Relaxed crystal structures

Sc4NiAg3 (P4/mmm), relaxed in r2SCAN:
{"group": "P4/mmm", "cell": {"a": 3.294, "c": 13.851}, "sites": [["Sc", "2g", 0, 0, 0.1085], ["Sc", "2g", 0, 0, 0.3699], ["Ni", "1c", 0.5, 0.5, 0], ["Ag", "1d", 0.5, 0.5, 0.5], ["Ag", "2h", 0.5, 0.5, 0.2404]]}

Sc3Ni2Ir (P-3m1), relaxed in r2SCAN:
{"group": "P-3m1", "cell": {"a": 4.488, "c": 11.012}, "sites": [["Sc", "2c", 0, 0, 0.2472], ["Sc", "2d", "1/3", "2/3", 0.0815], ["Sc", "2d", "1/3", "2/3", 0.5838], ["Ni", "1a", 0, 0, 0], ["Ni", "1b", 0, 0, 0.5], ["Ni", "2d", "1/3", "2/3", 0.8328], ["Ir", "2d", "1/3", "2/3", 0.3325]]}

Sc6Ni2Ru (Immm), relaxed in r2SCAN:
{"group": "Immm", "cell": {"a": 8.582, "b": 8.81, "c": 8.984}, "sites": [["Sc", "8l", 0, 0.1752, 0.2006], ["Sc", "8m", 0.322, 0, 0.2573], ["Sc", "8n", 0.3113, 0.2638, 0], ["Ni", "4e", 0.1492, 0, 0], ["Ni", "4g", 0, 0.3756, 0], ["Ru", "2b", 0, 0.5, 0.5], ["Ru", "2c", 0.5, 0.5, 0]]}

Sc6Ni2Ru (I4/mcm), relaxed in r2SCAN:
{"group": "I4/mcm", "cell": {"a": 6.403, "c": 16.878}, "sites": [["Sc", "8h", 0.1766, 0.6766, 0], ["Sc", "16l", 0.1773, 0.6773, 0.3338], ["Ni", "8f", 0, 0, 0.0795], ["Ru", "4a", 0, 0, 0.25]]}

Sc6Ni2Si (Immm), relaxed in PBEsol:
{"group": "Immm", "cell": {"a": 8.543, "b": 8.596, "c": 9.167}, "sites": [["Sc", "8l", 0, 0.3023, 0.2359], ["Sc", "8m", 0.2, 0, 0.1728], ["Sc", "8n", 0.285, 0.3178, 0], ["Ni", "4g", 0, 0.1546, 0], ["Ni", "4i", 0, 0, 0.3707], ["Si", "2b", 0, 0.5, 0.5], ["Si", "2d", 0.5, 0, 0.5]]}
